Relaxed point defects in HfSc4SiAs4O20 (Imma)

Each is one defect in a periodic cell, named by the atoms that it adds and removes. Nearby atoms may have rearranged, and its site needn't be the most stable one. Unless it was free, the lattice is the bulk crystal's, which may come from another functional.

One O vacancy (As16Hf4O79Sc16Si4), relaxed in r2SCAN:
119
Lattice="0 -6.6907 6.0837 0 -6.6907 -6.0837 16.7555 10.036 9.1256" pbc="T T T"
O 1.19 -5.016 -2.679
Sc 3.245 -5.016 -2.281
Si 0.035 -8.36 -2.23
O 3.307 -7.103 -1.842
O 3.306 -2.93 -1.846
O 0.016 -9.584 -1.139
O 0.015 -7.137 -1.139
O 6.684 -2.927 -1.148
As 3.333 -8.362 -0.737
As 3.308 -1.673 -0.736
O 2.058 -5.009 -0.331
O 4.565 -5.018 -0.332
O 2.075 -8.361 0.394
O 2.04 -1.673 0.378
O 4.557 -1.676 0.38
O 8.792 -1.653 0.366
As 3.323 -5.016 0.789
Sc 6.67 -1.675 0.775
O 6.69 -6.269 1.176
O 6.687 -3.767 1.176
O 6.664 0.418 1.183
O 3.305 -10.45 1.889
O 3.31 -6.274 1.895
O 3.309 -3.761 1.898
O 3.304 0.416 1.891
O 10.066 0.435 1.933
Sc 3.268 -8.363 2.334
As 6.692 -5.018 2.304
Sc 3.256 -1.672 2.322
Sc 10.057 -1.681 2.283
As 6.629 1.673 2.296
As 13.158 1.671 2.396
O 1.209 -8.361 2.748
O 5.417 -8.362 2.709
O 1.215 -1.67 2.733
O 5.414 -1.674 2.709
O 7.94 -1.673 2.695
O 12.161 -1.653 2.702
O 1.197 -5.015 3.403
O 5.431 -5.019 3.413
O 7.966 -5.019 3.4
O 5.386 1.674 3.417
O 7.892 1.673 3.417
O 14.591 1.671 3.459
As 6.68 -8.362 3.813
Sc 3.265 -5.019 3.802
Sc 10.083 -5.019 3.798
As 6.68 -1.674 3.81
Sc 9.908 1.672 3.817
O 3.311 -7.105 4.239
O 3.31 -2.931 4.243
O 10.046 -2.929 4.196
O 10.05 -0.42 4.223
O 10.05 3.764 4.223
O 16.73 3.792 4.247
O 6.685 -7.11 4.937
O 6.69 -2.926 4.934
O 6.689 -0.418 4.933
O 13.362 -0.382 4.918
O 13.362 3.724 4.918
Sc 6.682 -5.018 5.335
As 10.055 -1.687 5.335
As 10.052 5.031 5.335
Si 16.735 5.014 5.345
Sc 6.659 1.672 5.355
Sc 13.58 1.67 5.453
O 11.348 1.672 5.61
O 2.061 -5.025 5.746
O 4.569 -5.017 5.745
O 8.81 1.672 5.731
O 8.79 -5.02 5.762
O 11.315 -5.018 5.761
O 15.568 1.676 5.81
O 11.313 -1.712 6.445
O 15.532 -1.656 6.447
O 15.527 5.006 6.446
O 11.31 5.055 6.446
O 4.58 -1.669 6.462
O 8.796 -1.693 6.451
As 10.127 1.672 6.791
As 3.325 -5.018 6.866
As 10.056 -5.019 6.864
Sc 6.682 -1.67 6.859
Sc 13.461 -1.739 6.86
Sc 13.458 5.081 6.859
O 6.668 -3.764 7.266
O 13.476 -3.781 7.286
O 13.431 0.41 7.301
O 13.429 2.932 7.301
O 13.476 7.123 7.286
O 10.121 0.422 7.918
O 10.12 2.922 7.918
O 10.066 -3.782 8.016
O 16.734 7.144 7.978
Hf 16.737 -1.671 8.346
Hf 16.733 5.022 8.349
Sc 10.06 -1.666 8.368
As 13.415 1.671 8.414
O 7.942 -1.673 8.783
O 12.162 -1.696 8.785
O 14.672 -1.676 8.802
O 14.67 5.019 8.802
O 12.168 1.671 9.526
O 14.686 1.672 9.522
As 13.402 -1.692 9.916
As 13.4 5.034 9.916
Hf 16.675 8.366 9.935
Hf 16.751 1.675 9.972
O 16.749 -0.454 10.332
O 10.047 -0.418 10.28
O 16.749 3.805 10.333
O 16.73 6.249 10.331
O 13.429 -0.431 11.018
O 13.431 3.773 11.019
Si 16.741 5.027 11.43
Sc 13.496 1.671 11.546
O 15.562 1.675 11.842
Si 16.743 1.675 12.966
O 16.735 2.897 14.062
